Relaxed structures: Fm-3m Ag(111) on C2/m In2Ge2O7(010)

9 cells of Ag(111) on 2 of In2Ge2O7(010), with [1-21] along [001]; the film is strained by +1.5% and −2.0% in the plane and +0.4% along its normal. The learned potential PET-MAD placed the film on the substrate, for up to three pairs of terminations. DFT then relaxed up to 6 Å on each side of the interface, with the rest of the substrate held and the rest of the film rigid, and the same atoms of each slab alone.

The interface (Ag45Ge20In20O70), relaxed in r2SCAN+rVV10:
155
Lattice="4.9385 0 0 2.0825 13.077 0 0 0 46.08" pbc="T T F"
O 0.713 1.854 6.835
O 2.793 4.686 6.831
O 4.223 8.393 6.835
O 6.304 11.224 6.831
In 4.224 3.272 7.046
In 2.796 9.811 7.046
O 2.47 0.001 7.915
O 1.042 6.54 7.915
Ge 1.623 1.478 8.3
Ge 1.888 5.064 8.3
Ge 5.133 8.017 8.3
Ge 5.399 11.602 8.3
O 2.998 2.545 8.596
O 5.451 3.999 8.597
O 1.57 9.083 8.596
O 4.023 10.538 8.597
O 0.666 1.473 9.782
O 2.844 5.066 9.782
O 4.176 8.011 9.782
O 6.354 11.605 9.782
In 4.224 3.271 10.197
In 2.796 9.809 10.197
In 4.938 0.001 11.14
In 3.51 6.539 11.14
O 3.551 1.701 11.425
O 4.896 4.838 11.426
O 2.123 8.24 11.425
O 3.468 11.377 11.426
O 1.216 0.591 12.86
Ge 2.546 1.733 12.86
O 1.755 3.269 12.86
Ge 0.964 4.805 12.86
O 2.294 5.948 12.86
O 4.726 7.129 12.86
Ge 6.057 8.272 12.86
O 5.266 9.808 12.86
Ge 4.475 11.344 12.86
O 5.805 12.486 12.86
O 3.518 1.696 14.324
O 4.931 4.842 14.324
O 2.09 8.235 14.324
O 3.503 11.38 14.324
In 0 0 14.564
In 3.51 6.538 14.564
In 4.224 3.269 15.559
In 2.796 9.808 15.559
O 0.707 1.573 15.8
O 2.804 4.966 15.8
O 4.217 8.111 15.8
O 6.314 11.504 15.8
O 2.469 0 17.264
Ge 1.678 1.536 17.264
O 3.009 2.679 17.264
O 5.441 3.86 17.264
Ge 1.832 5.003 17.264
O 1.041 6.538 17.264
Ge 5.189 8.074 17.264
O 1.58 9.217 17.264
O 4.013 10.398 17.264
Ge 5.343 11.541 17.264
O 0.707 1.573 18.728
O 2.804 4.966 18.728
O 4.217 8.111 18.728
O 6.314 11.504 18.728
In 4.224 3.269 18.969
In 2.796 9.808 18.969
In 0 0 19.964
In 3.51 6.538 19.964
O 3.518 1.696 20.204
O 4.931 4.842 20.204
O 2.09 8.235 20.204
O 3.503 11.38 20.204
O 1.216 0.591 21.668
Ge 2.546 1.733 21.668
O 1.755 3.269 21.668
Ge 0.964 4.805 21.668
O 2.294 5.948 21.668
O 4.726 7.129 21.668
Ge 6.057 8.272 21.668
O 5.266 9.808 21.668
Ge 4.475 11.344 21.668
O 5.805 12.486 21.668
O 3.534 1.698 23.117
O 4.915 4.837 23.117
O 2.102 8.232 23.114
O 3.486 11.384 23.114
In 0.005 0.007 23.377
In 3.509 6.534 23.379
In 4.223 3.266 24.349
In 2.794 9.809 24.334
O 4.221 8.074 24.625
O 6.299 11.564 24.638
O 0.699 1.521 24.687
O 2.811 5.005 24.675
O 3.047 2.577 26.011
O 5.42 3.912 26.007
O 1.598 9.146 25.986
O 4.024 10.438 25.982
Ge 1.834 5.038 26.138
Ge 5.158 8.056 26.112
Ge 5.358 11.585 26.121
Ge 1.653 1.507 26.165
O 5.945 6.534 26.324
O 4.465 13.037 26.415
In 4.211 3.28 27.641
O 4.225 8.219 27.58
In 2.799 9.813 27.609
O 6.326 11.415 27.563
O 0.829 1.752 27.698
O 2.678 4.83 27.661
Ag 1.764 0.319 29.641
Ag 1.744 6.102 29.645
Ag 1.77 3.212 29.772
Ag 4.168 7.536 29.776
Ag 6.365 11.972 29.79
Ag 4.192 1.75 29.968
Ag 4.257 4.683 30.001
Ag 1.615 8.999 29.967
Ag 4.008 10.507 29.984
Ag 5.794 7.473 32.141
Ag 3.503 0.231 32.158
Ag 1.038 1.71 32.158
Ag 3.438 3.174 32.244
Ag 0.987 4.621 32.188
Ag 3.355 6.111 32.173
Ag 3.308 8.955 32.229
Ag 5.71 10.439 32.227
Ag 3.155 11.944 32.17
Ag 0.292 0.227 34.534
Ag 2.718 1.68 34.534
Ag 5.144 3.133 34.534
Ag 2.632 4.586 34.534
Ag 5.059 6.039 34.534
Ag 2.546 7.492 34.534
Ag 4.973 8.945 34.534
Ag 2.46 10.398 34.534
Ag 4.887 11.851 34.534
Ag 1.961 0.196 36.883
Ag 4.387 1.649 36.883
Ag 1.875 3.102 36.883
Ag 4.301 4.555 36.883
Ag 1.789 6.008 36.883
Ag 4.215 7.461 36.883
Ag 1.703 8.914 36.883
Ag 4.129 10.367 36.883
Ag 6.556 11.82 36.883
Ag 3.624 0.17 39.253
Ag 1.111 1.623 39.253
Ag 3.538 3.076 39.253
Ag 1.026 4.529 39.253
Ag 3.452 5.982 39.253
Ag 5.878 7.435 39.253
Ag 3.366 8.888 39.253
Ag 5.792 10.341 39.253
Ag 3.28 11.794 39.253

The strained slab of Fm-3m Ag(111) alone (Ag45), relaxed in r2SCAN+rVV10:
45
Lattice="4.9385 0 0 2.0825 13.077 0 0 0 23.04" pbc="T T F"
Ag 1.833 0.31 6.853
Ag 4.259 1.764 6.854
Ag 1.747 3.216 6.854
Ag 4.173 4.67 6.854
Ag 1.661 6.122 6.853
Ag 4.087 7.576 6.854
Ag 1.575 9.029 6.853
Ag 4.001 10.481 6.854
Ag 6.428 11.934 6.853
Ag 3.512 0.27 9.185
Ag 1 1.723 9.185
Ag 3.426 3.176 9.185
Ag 0.913 4.629 9.185
Ag 3.34 6.083 9.185
Ag 5.766 7.535 9.185
Ag 3.254 8.989 9.185
Ag 5.68 10.441 9.185
Ag 3.168 11.894 9.185
Ag 0.252 0.232 11.521
Ag 2.678 1.685 11.521
Ag 5.104 3.138 11.521
Ag 2.592 4.591 11.521
Ag 5.018 6.044 11.521
Ag 2.506 7.497 11.521
Ag 4.932 8.95 11.521
Ag 2.42 10.403 11.521
Ag 4.846 11.856 11.521
Ag 1.921 0.201 13.87
Ag 4.347 1.654 13.87
Ag 1.835 3.107 13.87
Ag 4.261 4.56 13.87
Ag 1.749 6.013 13.87
Ag 4.175 7.466 13.87
Ag 1.663 8.919 13.87
Ag 4.089 10.372 13.87
Ag 6.515 11.825 13.87
Ag 3.583 0.175 16.24
Ag 1.071 1.628 16.24
Ag 3.497 3.081 16.24
Ag 0.985 4.534 16.24
Ag 3.411 5.987 16.24
Ag 5.838 7.44 16.24
Ag 3.325 8.893 16.24
Ag 5.752 10.346 16.24
Ag 3.239 11.799 16.24
